Relaxed structures from a DFT study of these cases:
- the reaction SiMe3Cl → SiMe3* + Cl* (SiMe3Cl = chlorotrimethylsilane) on bare Ru(0001)
- the reaction SiMe3Cl → SiC2H6* + CH3* + Cl* (SiMe3Cl = chlorotrimethylsilane) on bare Ru(0001)
- the reaction SiMe3Cl → C3H8ClSi* + H* (by C-H scission; SiMe3Cl = chlorotrimethylsilane) on bare Ru(0001)
- chlorotrimethylsilane adsorbed on bare Ru(0001)

They can include metastable forms and reference structures, such as a clean host or a free molecule. Learned potentials proposed many of the starting structures, and made any amorphous part.

A slab (C3ClH9Ru64Si), relaxed in r2SCAN+rVV10 with the first 32 atoms held:
78
Lattice="10.788 0 0 -5.394 9.3427 0 0 0 25" pbc="T T F"
Ru 0 1.557 6
Ru 2.697 1.557 6
Ru 5.394 1.557 6
Ru 8.091 1.557 6
Ru -1.348 3.893 6
Ru 1.348 3.893 6
Ru 4.045 3.893 6
Ru 6.743 3.893 6
Ru -2.697 6.228 6
Ru 0 6.228 6
Ru 2.697 6.228 6
Ru 5.394 6.228 6
Ru -4.045 8.564 6
Ru -1.348 8.564 6
Ru 1.348 8.564 6
Ru 4.045 8.564 6
Ru 1.348 0.779 8.126
Ru 4.045 0.779 8.126
Ru 6.743 0.779 8.126
Ru 9.44 0.779 8.126
Ru 0 3.114 8.126
Ru 2.697 3.114 8.126
Ru 5.394 3.114 8.126
Ru 8.091 3.114 8.126
Ru -1.348 5.45 8.126
Ru 1.348 5.45 8.126
Ru 4.045 5.45 8.126
Ru 6.743 5.45 8.126
Ru -2.697 7.786 8.126
Ru 0 7.786 8.126
Ru 2.697 7.786 8.126
Ru 5.394 7.786 8.126
Ru -1.352 8.568 10.248
Ru 4.044 8.568 10.248
Ru -0.002 1.56 10.261
Ru 2.694 1.558 10.26
Ru 5.389 1.557 10.256
Ru 8.092 1.557 10.257
Ru -1.349 3.893 10.255
Ru 1.346 3.894 10.252
Ru 4.043 3.895 10.255
Ru 6.74 3.894 10.25
Ru -2.699 6.232 10.257
Ru 0 6.23 10.252
Ru 2.693 6.23 10.251
Ru 5.391 6.231 10.257
Ru -4.047 8.566 10.254
Ru 1.347 8.564 10.252
Ru 4.071 0.784 12.297
Ru 6.738 0.777 12.305
Ru 9.407 0.785 12.297
Ru -0.017 3.138 12.303
Ru 2.708 3.136 12.302
Ru 5.393 3.114 12.301
Ru 8.085 3.113 12.301
Ru -1.349 5.457 12.302
Ru 1.346 5.453 12.304
Ru 4.039 5.456 12.303
Ru 6.738 5.454 12.303
Ru -2.689 7.76 12.296
Ru -0.007 7.789 12.304
Ru 2.697 7.789 12.305
Ru 5.38 7.759 12.295
Ru 1.345 0.786 12.352
Cl 1.33 0.417 14.861
H -0.164 3.589 14.903
H 2.859 3.576 14.898
H -1.09 2.44 15.88
H 3.779 2.408 15.858
C -0.2 3.072 15.871
C 2.898 3.053 15.863
Si 1.344 2.103 16.186
H -0.317 3.844 16.638
H 3.032 3.818 16.634
C 1.342 1.28 17.851
H 0.456 0.658 17.983
H 2.225 0.652 17.98
H 1.347 2.037 18.64

A slab (C3ClH9Ru64Si), relaxed in r2SCAN+rVV10 with the first 32 atoms held:
78
Lattice="10.788 0 0 -5.394 9.3427 0 0 0 25" pbc="T T F"
Ru 0 1.557 6
Ru 2.697 1.557 6
Ru 5.394 1.557 6
Ru 8.091 1.557 6
Ru -1.348 3.893 6
Ru 1.348 3.893 6
Ru 4.045 3.893 6
Ru 6.743 3.893 6
Ru -2.697 6.228 6
Ru 0 6.228 6
Ru 2.697 6.228 6
Ru 5.394 6.228 6
Ru -4.045 8.564 6
Ru -1.348 8.564 6
Ru 1.348 8.564 6
Ru 4.045 8.564 6
Ru 1.348 0.779 8.126
Ru 4.045 0.779 8.126
Ru 6.743 0.779 8.126
Ru 9.44 0.779 8.126
Ru 0 3.114 8.126
Ru 2.697 3.114 8.126
Ru 5.394 3.114 8.126
Ru 8.091 3.114 8.126
Ru -1.348 5.45 8.126
Ru 1.348 5.45 8.126
Ru 4.045 5.45 8.126
Ru 6.743 5.45 8.126
Ru -2.697 7.786 8.126
Ru 0 7.786 8.126
Ru 2.697 7.786 8.126
Ru 5.394 7.786 8.126
Ru 2.698 1.565 10.222
Ru 5.397 1.564 10.242
Ru 8.085 1.556 10.188
Ru -2.701 6.226 10.248
Ru 2.696 6.232 10.246
Ru -1.35 8.563 10.237
Ru -0.003 1.545 10.287
Ru -1.346 3.893 10.267
Ru 1.348 3.883 10.256
Ru 4.037 3.9 10.256
Ru 6.741 3.911 10.255
Ru -0.007 6.228 10.251
Ru 5.394 6.227 10.258
Ru -4.052 8.569 10.267
Ru 1.349 8.562 10.258
Ru 4.047 8.578 10.266
Ru 4.051 0.786 12.277
Ru 6.732 0.768 12.306
Ru 8.085 3.137 12.322
Ru 0.025 3.154 12.312
Ru 2.683 3.15 12.297
Ru 5.362 3.157 12.276
Ru -1.342 5.449 12.294
Ru 1.342 5.45 12.299
Ru 4.026 5.426 12.291
Ru 6.744 5.431 12.291
Ru -2.66 7.77 12.311
Ru 0.023 7.751 12.285
Ru 2.664 7.755 12.294
Ru 1.364 0.784 12.423
Ru 5.364 7.751 12.367
Ru 9.368 0.801 12.463
C 8.007 1.578 13.978
H 6.92 1.161 14.125
H 7.868 2.73 14.144
Si -0.095 0.248 14.277
H 5.399 6.915 14.28
Cl -2.465 9.337 14.258
H 8.388 1.334 14.973
C 5.353 7.809 14.955
H 4.436 7.653 15.531
H -0.156 2.358 15.604
H 6.228 7.708 15.602
C 0.02 1.304 15.828
H 1.022 1.208 16.253
H 10.095 0.974 16.589

A slab (C3ClH9Ru64Si), relaxed in r2SCAN+rVV10 with the first 32 atoms held:
78
Lattice="10.788 0 0 -5.394 9.3427 0 0 0 25" pbc="T T F"
Ru 0 1.557 6
Ru 2.697 1.557 6
Ru 5.394 1.557 6
Ru 8.091 1.557 6
Ru -1.348 3.893 6
Ru 1.348 3.893 6
Ru 4.045 3.893 6
Ru 6.743 3.893 6
Ru -2.697 6.228 6
Ru 0 6.228 6
Ru 2.697 6.228 6
Ru 5.394 6.228 6
Ru -4.045 8.564 6
Ru -1.348 8.564 6
Ru 1.348 8.564 6
Ru 4.045 8.564 6
Ru 1.348 0.779 8.126
Ru 4.045 0.779 8.126
Ru 6.743 0.779 8.126
Ru 9.44 0.779 8.126
Ru 0 3.114 8.126
Ru 2.697 3.114 8.126
Ru 5.394 3.114 8.126
Ru 8.091 3.114 8.126
Ru -1.348 5.45 8.126
Ru 1.348 5.45 8.126
Ru 4.045 5.45 8.126
Ru 6.743 5.45 8.126
Ru -2.697 7.786 8.126
Ru 0 7.786 8.126
Ru 2.697 7.786 8.126
Ru 5.394 7.786 8.126
Ru 4.041 3.894 10.248
Ru 1.345 8.563 10.248
Ru -0.003 1.558 10.255
Ru 2.695 1.562 10.256
Ru 5.394 1.56 10.251
Ru 8.089 1.56 10.251
Ru -1.351 3.894 10.251
Ru 1.346 3.895 10.26
Ru 6.741 3.892 10.251
Ru -2.698 6.23 10.255
Ru -0.003 6.229 10.261
Ru 2.694 6.229 10.255
Ru 5.39 6.228 10.257
Ru -4.047 8.566 10.25
Ru -1.348 8.564 10.256
Ru 4.041 8.566 10.258
Ru 1.348 0.781 12.301
Ru 4.045 0.782 12.305
Ru 6.74 0.778 12.305
Ru 9.43 0.781 12.303
Ru -0.014 3.096 12.303
Ru 2.704 3.09 12.297
Ru 5.389 3.119 12.305
Ru 8.085 3.115 12.304
Ru 6.736 5.447 12.302
Ru -1.376 5.452 12.303
Ru 4.072 5.456 12.295
Ru -2.7 7.791 12.301
Ru -0.02 7.811 12.297
Ru 2.712 7.812 12.296
Ru 5.389 7.786 12.303
Ru 1.341 5.449 12.353
H -0.375 2.755 14.891
H -1.839 5.406 14.887
Cl 1.652 5.622 14.868
H 1.089 2.512 15.855
C 0.099 2.972 15.857
C -1.414 5.678 15.862
H -1.291 6.762 15.88
Si 0.178 4.792 16.183
H -0.51 2.484 16.624
H -2.154 5.398 16.618
C 0.888 5.186 17.853
H 1.865 4.718 17.987
H 1.002 6.262 17.991
H 0.223 4.812 18.637

A slab (C3ClH9Ru64Si), relaxed in r2SCAN+rVV10 with the first 32 atoms held:
78
Lattice="10.788 0 0 -5.394 9.3427 0 0 0 25" pbc="T T F"
Ru 0 1.557 6
Ru 2.697 1.557 6
Ru 5.394 1.557 6
Ru 8.091 1.557 6
Ru -1.348 3.893 6
Ru 1.348 3.893 6
Ru 4.045 3.893 6
Ru 6.743 3.893 6
Ru -2.697 6.228 6
Ru 0 6.228 6
Ru 2.697 6.228 6
Ru 5.394 6.228 6
Ru -4.045 8.564 6
Ru -1.348 8.564 6
Ru 1.348 8.564 6
Ru 4.045 8.564 6
Ru 1.348 0.779 8.126
Ru 4.045 0.779 8.126
Ru 6.743 0.779 8.126
Ru 9.44 0.779 8.126
Ru 0 3.114 8.126
Ru 2.697 3.114 8.126
Ru 5.394 3.114 8.126
Ru 8.091 3.114 8.126
Ru -1.348 5.45 8.126
Ru 1.348 5.45 8.126
Ru 4.045 5.45 8.126
Ru 6.743 5.45 8.126
Ru -2.697 7.786 8.126
Ru 0 7.786 8.126
Ru 2.697 7.786 8.126
Ru 5.394 7.786 8.126
Ru 5.389 1.549 10.229
Ru 8.089 1.56 10.23
Ru -1.354 3.9 10.247
Ru 1.348 3.896 10.247
Ru -4.049 8.561 10.249
Ru 4.056 8.56 10.25
Ru 0.001 1.556 10.252
Ru 2.698 1.562 10.255
Ru 4.05 3.897 10.26
Ru 6.74 3.897 10.263
Ru -2.698 6.238 10.254
Ru -0.004 6.229 10.262
Ru 2.693 6.235 10.253
Ru 5.394 6.231 10.271
Ru -1.355 8.564 10.253
Ru 1.344 8.566 10.256
Ru 1.357 0.778 12.298
Ru 4.026 0.785 12.294
Ru 6.741 0.792 12.317
Ru 9.447 0.768 12.323
Ru 0.033 3.144 12.288
Ru 2.676 3.091 12.297
Ru 5.359 3.129 12.311
Ru 8.1 3.097 12.31
Ru -1.318 5.465 12.29
Ru 1.31 5.455 12.289
Ru -2.687 7.824 12.301
Ru -0.01 7.774 12.297
Ru 2.672 7.789 12.279
Ru 5.409 7.827 12.291
Ru 4.008 5.456 12.371
Ru 6.763 5.462 12.369
Cl 8.143 1.547 14.249
H -3.286 5.94 14.21
H 3.263 6.165 14.152
Si 5.305 4.345 14.423
C 6.889 5.307 14.911
C 3.847 5.526 14.869
H 7.608 4.593 15.32
H 3.079 4.928 15.363
H 4.259 6.267 15.558
H 5.93 2.29 15.717
H 4.18 2.523 15.677
H 6.604 6.035 15.676
C 5.138 3.036 15.773
H 5.183 3.523 16.754

A slab (C3ClH9Ru64Si), relaxed in r2SCAN+rVV10 with the first 32 atoms held:
78
Lattice="10.788 0 0 -5.394 9.3427 0 0 0 25" pbc="T T F"
Ru 0 1.557 6
Ru 2.697 1.557 6
Ru 5.394 1.557 6
Ru 8.091 1.557 6
Ru -1.348 3.893 6
Ru 1.348 3.893 6
Ru 4.045 3.893 6
Ru 6.743 3.893 6
Ru -2.697 6.228 6
Ru 0 6.228 6
Ru 2.697 6.228 6
Ru 5.394 6.228 6
Ru -4.045 8.564 6
Ru -1.348 8.564 6
Ru 1.348 8.564 6
Ru 4.045 8.564 6
Ru 1.348 0.779 8.126
Ru 4.045 0.779 8.126
Ru 6.743 0.779 8.126
Ru 9.44 0.779 8.126
Ru 0 3.114 8.126
Ru 2.697 3.114 8.126
Ru 5.394 3.114 8.126
Ru 8.091 3.114 8.126
Ru -1.348 5.45 8.126
Ru 1.348 5.45 8.126
Ru 4.045 5.45 8.126
Ru 6.743 5.45 8.126
Ru -2.697 7.786 8.126
Ru 0 7.786 8.126
Ru 2.697 7.786 8.126
Ru 5.394 7.786 8.126
Ru 2.689 1.55 10.247
Ru 8.084 1.559 10.241
Ru -1.348 3.892 10.249
Ru 4.046 3.901 10.229
Ru 5.393 6.23 10.227
Ru -0.003 1.563 10.261
Ru 5.399 1.554 10.253
Ru 1.342 3.899 10.265
Ru 6.746 3.899 10.252
Ru -2.698 6.23 10.259
Ru 0.002 6.234 10.261
Ru 2.701 6.227 10.278
Ru -4.045 8.571 10.253
Ru -1.347 8.555 10.258
Ru 1.342 8.565 10.255
Ru 4.046 8.561 10.252
Ru 1.306 0.763 12.299
Ru 4.047 0.774 12.311
Ru 6.749 0.795 12.284
Ru 9.453 0.807 12.287
Ru -0.034 3.09 12.292
Ru 2.704 3.094 12.296
Ru 5.388 3.122 12.311
Ru 8.104 3.116 12.299
Ru -1.384 5.46 12.295
Ru 4.06 5.474 12.321
Ru 6.738 5.461 12.294
Ru -2.705 7.767 12.299
Ru -0.035 7.793 12.295
Ru 5.42 7.791 12.293
Ru 1.328 5.449 12.375
Ru 2.688 7.809 12.376
Cl 4.038 2.288 14.245
H 0.554 5.053 14.226
H 2.485 8.816 14.159
Si 3.05 6.134 14.429
C 1.417 5.254 14.919
C 2.771 7.992 14.869
H 1.671 4.27 15.32
H 3.688 8.356 15.335
H 1.944 8.008 15.584
H 0.944 5.865 15.694
H 5.182 6.191 15.696
H 4.492 4.566 15.753
C 4.252 5.628 15.795
H 3.806 5.85 16.771

A slab (C3ClH9Ru64Si), relaxed in r2SCAN+rVV10 with the first 32 atoms held:
78
Lattice="10.788 0 0 -5.394 9.3427 0 0 0 25" pbc="T T F"
Ru 0 1.557 6
Ru 2.697 1.557 6
Ru 5.394 1.557 6
Ru 8.091 1.557 6
Ru -1.348 3.893 6
Ru 1.348 3.893 6
Ru 4.045 3.893 6
Ru 6.743 3.893 6
Ru -2.697 6.228 6
Ru 0 6.228 6
Ru 2.697 6.228 6
Ru 5.394 6.228 6
Ru -4.045 8.564 6
Ru -1.348 8.564 6
Ru 1.348 8.564 6
Ru 4.045 8.564 6
Ru 1.348 0.779 8.126
Ru 4.045 0.779 8.126
Ru 6.743 0.779 8.126
Ru 9.44 0.779 8.126
Ru 0 3.114 8.126
Ru 2.697 3.114 8.126
Ru 5.394 3.114 8.126
Ru 8.091 3.114 8.126
Ru -1.348 5.45 8.126
Ru 1.348 5.45 8.126
Ru 4.045 5.45 8.126
Ru 6.743 5.45 8.126
Ru -2.697 7.786 8.126
Ru 0 7.786 8.126
Ru 2.697 7.786 8.126
Ru 5.394 7.786 8.126
Ru -0.002 1.56 10.255
Ru 2.696 1.557 10.253
Ru 5.39 1.557 10.252
Ru 8.088 1.559 10.255
Ru -1.35 3.894 10.255
Ru 1.346 3.896 10.253
Ru 4.044 3.894 10.252
Ru 6.741 3.896 10.253
Ru -2.7 6.23 10.257
Ru -0.002 6.229 10.258
Ru 2.693 6.23 10.253
Ru 5.394 6.229 10.252
Ru -4.048 8.565 10.255
Ru -1.351 8.566 10.257
Ru 1.347 8.566 10.255
Ru 4.043 8.565 10.255
Ru 1.344 0.789 12.301
Ru 4.041 0.791 12.301
Ru 6.741 0.788 12.302
Ru 9.435 0.781 12.304
Ru 0.003 3.111 12.302
Ru 2.693 3.115 12.304
Ru 5.392 3.116 12.304
Ru 8.082 3.11 12.301
Ru -1.352 5.445 12.312
Ru 1.354 5.446 12.302
Ru 6.729 5.447 12.301
Ru 4.042 5.453 12.304
Ru -2.706 7.792 12.313
Ru 0.002 7.791 12.312
Ru 2.701 7.786 12.302
Ru 5.384 7.785 12.301
H -1.361 5.206 14.69
H -2.938 7.887 14.699
H 0.202 7.929 14.682
C -1.346 5.241 15.794
C -2.889 7.891 15.802
C 0.18 7.903 15.787
H -2.226 4.696 16.14
H -0.451 4.705 16.117
H 1.096 7.405 16.111
H -2.907 8.936 16.119
H 0.206 8.941 16.127
H -3.796 7.4 16.161
Si -1.348 7.013 16.36
Cl -1.337 7.013 18.433

A slab (C3ClH9Ru64Si), relaxed in r2SCAN+rVV10 with the first 32 atoms held:
78
Lattice="10.788 0 0 -5.394 9.3427 0 0 0 25" pbc="T T F"
Ru 0 1.557 6
Ru 2.697 1.557 6
Ru 5.394 1.557 6
Ru 8.091 1.557 6
Ru -1.348 3.893 6
Ru 1.348 3.893 6
Ru 4.045 3.893 6
Ru 6.743 3.893 6
Ru -2.697 6.228 6
Ru 0 6.228 6
Ru 2.697 6.228 6
Ru 5.394 6.228 6
Ru -4.045 8.564 6
Ru -1.348 8.564 6
Ru 1.348 8.564 6
Ru 4.045 8.564 6
Ru 1.348 0.779 8.126
Ru 4.045 0.779 8.126
Ru 6.743 0.779 8.126
Ru 9.44 0.779 8.126
Ru 0 3.114 8.126
Ru 2.697 3.114 8.126
Ru 5.394 3.114 8.126
Ru 8.091 3.114 8.126
Ru -1.348 5.45 8.126
Ru 1.348 5.45 8.126
Ru 4.045 5.45 8.126
Ru 6.743 5.45 8.126
Ru -2.697 7.786 8.126
Ru 0 7.786 8.126
Ru 2.697 7.786 8.126
Ru 5.394 7.786 8.126
Ru -0.002 1.548 10.223
Ru 5.392 1.566 10.245
Ru 4.041 3.891 10.247
Ru 6.742 3.891 10.247
Ru -1.355 8.561 10.246
Ru 1.35 8.562 10.246
Ru 2.687 1.567 10.257
Ru 8.096 1.566 10.256
Ru -1.35 3.896 10.265
Ru 1.346 3.896 10.265
Ru -2.699 6.237 10.254
Ru -0.002 6.22 10.281
Ru 2.694 6.237 10.254
Ru 5.391 6.226 10.256
Ru -4.041 8.565 10.251
Ru 4.036 8.566 10.251
Ru 1.335 0.789 12.291
Ru 4.038 0.783 12.315
Ru 6.742 0.784 12.317
Ru 9.447 0.789 12.289
Ru -0.003 3.108 12.329
Ru 2.705 3.102 12.297
Ru 8.075 3.1 12.297
Ru 5.392 3.156 12.299
Ru 4.073 5.453 12.29
Ru 6.708 5.453 12.29
Ru -2.755 7.811 12.291
Ru -0.005 7.821 12.288
Ru 2.75 7.81 12.291
Ru 5.39 7.783 12.298
Ru -1.392 5.44 12.371
Ru 1.385 5.439 12.372
H -2.148 6.081 14.148
H 2.141 6.078 14.156
Cl 0.002 9.316 14.252
Si -0.003 4.391 14.406
C -1.524 5.475 14.868
C 1.52 5.468 14.874
H -2.259 4.832 15.357
H 2.254 4.82 15.356
H -1.165 6.242 15.558
H 1.164 6.231 15.571
H -0.894 2.428 15.66
H 0.873 2.425 15.663
C -0.009 3.061 15.746
H -0.01 3.54 16.732

A slab (C3ClH9Ru64Si), relaxed in r2SCAN+rVV10 with the first 32 atoms held:
78
Lattice="10.788 0 0 -5.394 9.3427 0 0 0 25" pbc="T T F"
Ru 0 1.557 6
Ru 2.697 1.557 6
Ru 5.394 1.557 6
Ru 8.091 1.557 6
Ru -1.348 3.893 6
Ru 1.348 3.893 6
Ru 4.045 3.893 6
Ru 6.743 3.893 6
Ru -2.697 6.228 6
Ru 0 6.228 6
Ru 2.697 6.228 6
Ru 5.394 6.228 6
Ru -4.045 8.564 6
Ru -1.348 8.564 6
Ru 1.348 8.564 6
Ru 4.045 8.564 6
Ru 1.348 0.779 8.126
Ru 4.045 0.779 8.126
Ru 6.743 0.779 8.126
Ru 9.44 0.779 8.126
Ru 0 3.114 8.126
Ru 2.697 3.114 8.126
Ru 5.394 3.114 8.126
Ru 8.091 3.114 8.126
Ru -1.348 5.45 8.126
Ru 1.348 5.45 8.126
Ru 4.045 5.45 8.126
Ru 6.743 5.45 8.126
Ru -2.697 7.786 8.126
Ru 0 7.786 8.126
Ru 2.697 7.786 8.126
Ru 5.394 7.786 8.126
Ru -1.348 3.897 10.244
Ru 4.043 3.892 10.243
Ru -2.692 6.225 10.217
Ru -4.047 8.578 10.242
Ru 1.346 8.574 10.246
Ru 0.001 1.561 10.254
Ru 2.696 1.558 10.257
Ru 5.39 1.558 10.258
Ru 8.085 1.558 10.254
Ru 1.347 3.897 10.253
Ru 6.735 3.895 10.254
Ru -0.001 6.227 10.251
Ru 2.694 6.23 10.256
Ru 5.392 6.225 10.261
Ru -1.349 8.573 10.268
Ru 4.043 8.561 10.264
Ru 1.335 0.797 12.299
Ru 4.033 0.813 12.3
Ru 6.756 0.809 12.298
Ru 9.437 0.794 12.301
Ru -0.006 3.118 12.293
Ru 2.696 3.12 12.305
Ru 5.384 3.11 12.301
Ru 8.085 3.086 12.291
Ru 1.348 5.419 12.291
Ru 4.023 5.434 12.322
Ru 6.758 5.442 12.323
Ru -1.379 5.464 12.338
Ru -2.717 7.785 12.306
Ru 0.017 7.792 12.336
Ru 2.707 7.806 12.31
Ru 5.375 7.815 12.312
H 4.047 7.018 13.393
C -2.543 6.245 14.016
H -2.825 7.358 14.182
H 7.322 5.696 14.365
Cl 0.149 7.621 14.891
H 0.306 4.303 15.002
Si -1.31 6.14 15.417
H -1.197 3.715 15.705
C -0.464 4.526 15.745
H -0.008 4.534 16.739
H -2.514 7.795 16.811
C -2.054 6.82 16.981
H -2.827 6.138 17.348
H -1.3 6.925 17.764

A slab (C3ClH9Ru64Si), relaxed in r2SCAN+rVV10 with the first 32 atoms held:
78
Lattice="10.788 0 0 -5.394 9.3427 0 0 0 25" pbc="T T F"
Ru 0 1.557 6
Ru 2.697 1.557 6
Ru 5.394 1.557 6
Ru 8.091 1.557 6
Ru -1.348 3.893 6
Ru 1.348 3.893 6
Ru 4.045 3.893 6
Ru 6.743 3.893 6
Ru -2.697 6.228 6
Ru 0 6.228 6
Ru 2.697 6.228 6
Ru 5.394 6.228 6
Ru -4.045 8.564 6
Ru -1.348 8.564 6
Ru 1.348 8.564 6
Ru 4.045 8.564 6
Ru 1.348 0.779 8.126
Ru 4.045 0.779 8.126
Ru 6.743 0.779 8.126
Ru 9.44 0.779 8.126
Ru 0 3.114 8.126
Ru 2.697 3.114 8.126
Ru 5.394 3.114 8.126
Ru 8.091 3.114 8.126
Ru -1.348 5.45 8.126
Ru 1.348 5.45 8.126
Ru 4.045 5.45 8.126
Ru 6.743 5.45 8.126
Ru -2.697 7.786 8.126
Ru 0 7.786 8.126
Ru 2.697 7.786 8.126
Ru 5.394 7.786 8.126
Ru 0.002 1.571 10.236
Ru 2.7 1.561 10.249
Ru -1.353 3.889 10.249
Ru 4.039 3.897 10.226
Ru 2.696 6.241 10.225
Ru 5.39 6.228 10.245
Ru -4.042 8.553 10.245
Ru 5.4 1.545 10.257
Ru 8.08 1.569 10.26
Ru 1.342 3.896 10.253
Ru 6.749 3.9 10.271
Ru -2.708 6.244 10.266
Ru -0.003 6.232 10.257
Ru -1.352 8.559 10.261
Ru 1.344 8.573 10.255
Ru 4.046 8.552 10.256
Ru 1.334 0.774 12.291
Ru 4.052 0.779 12.312
Ru 6.77 0.763 12.298
Ru 9.428 0.785 12.316
Ru 2.707 3.135 12.309
Ru 5.38 3.094 12.299
Ru 8.114 3.109 12.292
Ru -0.02 3.164 12.292
Ru 4.009 5.449 12.299
Ru -1.324 5.46 12.292
Ru 1.347 5.459 12.292
Ru -2.656 7.775 12.305
Ru 0.004 7.773 12.298
Ru 2.657 7.777 12.302
Ru 6.767 5.456 12.367
Ru 5.404 7.882 12.46
C 0.035 0.037 14.036
H 9.908 0.702 14.229
H 0.925 0.753 14.188
Si 5.067 6.239 14.217
Cl 4.061 2.305 14.258
H 7.473 4.987 14.273
C 6.656 5.413 14.91
H 5.472 8.816 14.97
H 6.321 4.56 15.507
H 7.164 6.147 15.542
H 3.321 7.382 15.582
C 4.155 6.711 15.796
H 3.742 5.798 16.237
H 4.811 7.171 16.54
